Relaxed surfaces of NiPtGe2 (Pmn21)

Miller indices refer to the conventional cell with roughly a = 3.5 Å, b = 5.5 Å, c = 5.9 Å. A slab's termination, or an adsorbate's site, needn't be the most stable one. Unless it was free, the lattice is the bulk crystal's, which may come from another functional.

A (001) slab (8 Ge, 4 Ni and 4 Pt atoms), relaxed in RPBE with the first 11 atoms held:
16
Lattice="3.6801 0 0 0 5.6212 0 0 0 25.3179" pbc="T T F"
Ge 0 5.503 5.827
Ni 1.84 1.358 6.72
Pt 1.84 4.265 7.101
Ge 0 2.53 7.71
Ge 1.84 0.33 8.909
Ni 0 4.21 9.54
Pt 0 1.436 10.257
Ge 1.84 3.2 10.859
Ge 0 5.291 11.958
Ni 1.84 1.412 12.589
Pt 1.84 4.185 13.306
Ge 0 2.381 13.844
Ge 1.84 0.067 15.315
Ni 0 4.105 15.575
Pt 0 1.475 16.186
Ge 1.84 3.2 16.941

A (001) slab with H added as an adsorbate (16 Ge, 1 H, 8 Ni and 8 Pt atoms), relaxed in RPBE with the first 22 atoms held:
33
Lattice="3.6801 5.6212 0 -3.6801 5.6212 0 0 0 25.3179" pbc="T T F"
Ge 0 5.503 5.827
Ge 0 11.124 5.827
Ni -1.84 6.979 6.72
Ni 1.84 6.979 6.72
Pt -1.84 4.265 7.101
Pt 1.84 4.265 7.101
Ge 0 2.53 7.71
Ge 0 8.151 7.71
Ge -1.84 5.952 8.909
Ge 1.84 5.952 8.909
Ni 0 4.21 9.54
Ni 0 9.831 9.54
Pt 0 1.436 10.257
Pt 0 7.058 10.257
Ge -1.84 3.2 10.859
Ge 1.84 3.2 10.859
Ge 0 5.291 11.958
Ge 0 10.912 11.958
Ni -1.84 7.033 12.589
Ni 1.84 7.033 12.589
Pt -1.84 4.185 13.306
Pt 1.84 4.185 13.306
Ge -0.009 2.361 13.865
Ge 0.009 7.982 13.865
Ge -1.84 5.904 15.185
Ni -0.272 4.05 15.596
Ni 0.272 9.671 15.596
Ge 1.84 4.974 15.838
Pt -0.286 1.303 16.157
Pt 0.286 6.924 16.157
Ge -1.84 3.069 17.095
Ge -1.84 8.173 17.132
H -1.84 3.335 18.633

A (001) slab with H added as an adsorbate (16 Ge, 1 H, 8 Ni and 8 Pt atoms), relaxed in RPBE with the first 22 atoms held:
33
Lattice="3.6801 5.6212 0 -3.6801 5.6212 0 0 0 25.3179" pbc="T T F"
Ge -1.84 3.213 5.842
Ge 1.84 3.213 5.842
Pt 0 1.484 6.593
Pt 0 7.105 6.593
Ni 0 4.135 7.195
Ni 0 9.757 7.195
Ge -1.84 5.719 7.519
Ge 1.84 5.719 7.519
Ge 0 2.421 8.909
Ge 0 8.043 8.909
Pt -1.84 4.185 9.512
Pt 1.84 4.185 9.512
Ni -1.84 7.033 10.229
Ni 1.84 7.033 10.229
Ge 0 5.291 10.859
Ge 0 10.912 10.859
Ge -1.84 3.2 11.958
Ge 1.84 3.2 11.958
Pt 0 1.436 12.561
Pt 0 7.058 12.561
Ni 0 4.21 13.278
Ni 0 9.831 13.278
Ge -1.84 5.832 13.888
Ge 1.84 5.884 13.876
Ge 0.068 2.475 15.036
Ge -0.068 8.097 15.036
Pt 1.84 4.298 15.749
Pt -1.84 4.167 15.829
Ni -1.84 6.898 16.092
Ni 1.84 7.049 16.148
H -1.84 2.935 17.033
Ge 0.021 5.559 16.993
Ge -0.021 11.18 16.993

A (001) slab with H added as an adsorbate (16 Ge, 1 H, 8 Ni and 8 Pt atoms), relaxed in RPBE with the first 22 atoms held:
33
Lattice="3.6801 5.6212 0 -3.6801 5.6212 0 0 0 25.3179" pbc="T T F"
Ge -1.84 3.213 5.842
Ge 1.84 3.213 5.842
Pt 0 1.484 6.593
Pt 0 7.105 6.593
Ni 0 4.135 7.195
Ni 0 9.757 7.195
Ge -1.84 5.719 7.519
Ge 1.84 5.719 7.519
Ge 0 2.421 8.909
Ge 0 8.043 8.909
Pt -1.84 4.185 9.512
Pt 1.84 4.185 9.512
Ni -1.84 7.033 10.229
Ni 1.84 7.033 10.229
Ge 0 5.291 10.859
Ge 0 10.912 10.859
Ge -1.84 3.2 11.958
Ge 1.84 3.2 11.958
Pt 0 1.436 12.561
Pt 0 7.058 12.561
Ni 0 4.21 13.278
Ni 0 9.831 13.278
Ge -1.852 5.85 13.853
Ge 1.852 5.85 13.853
Ge 0 8.121 15.023
Ge 0 2.466 15.128
Pt -1.911 4.199 15.722
Pt 1.911 4.199 15.722
Ni -1.725 6.896 16.079
Ni 1.725 6.896 16.079
Ge 0 0.004 16.923
Ge 0 5.287 16.953
H 0 5.172 18.516

A (001) slab (16 Ge, 8 Ni and 8 Pt atoms), relaxed in RPBE with the first 22 atoms held:
32
Lattice="3.6801 5.6212 0 -3.6801 5.6212 0 0 0 25.3179" pbc="T T F"
Ge 0 5.503 5.827
Ge 0 11.124 5.827
Ni -1.84 6.979 6.72
Ni 1.84 6.979 6.72
Pt -1.84 4.265 7.101
Pt 1.84 4.265 7.101
Ge 0 2.53 7.71
Ge 0 8.151 7.71
Ge -1.84 5.952 8.909
Ge 1.84 5.952 8.909
Ni 0 4.21 9.54
Ni 0 9.831 9.54
Pt 0 1.436 10.257
Pt 0 7.058 10.257
Ge -1.84 3.2 10.859
Ge 1.84 3.2 10.859
Ge 0 5.291 11.958
Ge 0 10.912 11.958
Ni -1.84 7.033 12.589
Ni 1.84 7.033 12.589
Pt -1.84 4.185 13.306
Pt 1.84 4.185 13.306
Ge -0.016 2.37 13.865
Ge 0.016 7.991 13.865
Ge -1.84 5.927 15.188
Ni -0.307 4.044 15.603
Ni 0.307 9.665 15.603
Ge 1.84 4.98 15.801
Pt -0.314 1.326 16.136
Pt 0.314 6.947 16.136
Ge -1.84 8.165 17.091
Ge -1.84 3.105 17.197

A (001) slab with CH3 added as an adsorbate (1 C, 16 Ge, 3 H, 8 Ni and 8 Pt atoms), relaxed in RPBE with the first 22 atoms held:
36
Lattice="3.6801 5.6212 0 -3.6801 5.6212 0 0 0 25.3179" pbc="T T F"
Ge 0 5.503 5.827
Ge 0 11.124 5.827
Ni -1.84 6.979 6.72
Ni 1.84 6.979 6.72
Pt -1.84 4.265 7.101
Pt 1.84 4.265 7.101
Ge 0 2.53 7.71
Ge 0 8.151 7.71
Ge -1.84 5.952 8.909
Ge 1.84 5.952 8.909
Ni 0 4.21 9.54
Ni 0 9.831 9.54
Pt 0 1.436 10.257
Pt 0 7.058 10.257
Ge -1.84 3.2 10.859
Ge 1.84 3.2 10.859
Ge 0 5.291 11.958
Ge 0 10.912 11.958
Ni -1.84 7.033 12.589
Ni 1.84 7.033 12.589
Pt -1.84 4.185 13.306
Pt 1.84 4.185 13.306
Ge 0.01 2.363 13.859
Ge -0.01 7.984 13.859
Ge 1.84 5.902 15.187
Ni 0.28 4.049 15.599
Ni -0.28 9.67 15.599
Ge -1.84 4.979 15.815
Pt 0.282 1.302 16.151
Pt -0.282 6.923 16.151
Ge 1.84 3.062 17.109
Ge 1.84 8.183 17.101
C 1.84 3.459 19.066
H 1.84 4.546 19.209
H 0.943 3.023 19.523
H -0.943 8.644 19.523

A (001) slab with CH3 added as an adsorbate (1 C, 16 Ge, 3 H, 8 Ni and 8 Pt atoms), relaxed in RPBE with the first 22 atoms held:
36
Lattice="3.6801 5.6212 0 -3.6801 5.6212 0 0 0 25.3179" pbc="T T F"
Ge -1.84 3.213 5.842
Ge 1.84 3.213 5.842
Pt 0 1.484 6.593
Pt 0 7.105 6.593
Ni 0 4.135 7.195
Ni 0 9.757 7.195
Ge -1.84 5.719 7.519
Ge 1.84 5.719 7.519
Ge 0 2.421 8.909
Ge 0 8.043 8.909
Pt -1.84 4.185 9.512
Pt 1.84 4.185 9.512
Ni -1.84 7.033 10.229
Ni 1.84 7.033 10.229
Ge 0 5.291 10.859
Ge 0 10.912 10.859
Ge -1.84 3.2 11.958
Ge 1.84 3.2 11.958
Pt 0 1.436 12.561
Pt 0 7.058 12.561
Ni 0 4.21 13.278
Ni 0 9.831 13.278
Ge -1.832 5.846 13.851
Ge 1.832 5.846 13.851
Ge 0 2.521 15.031
Ge 0 8.075 15.128
Pt -1.794 4.199 15.726
Pt 1.794 4.199 15.726
Ni -1.966 6.893 16.072
Ni 1.966 6.893 16.072
Ge 0 5.62 16.9
Ge 0 10.912 16.997
C 0 10.765 18.996
H 0 9.702 19.266
H -2.781 5.629 19.397
H 2.781 5.629 19.397
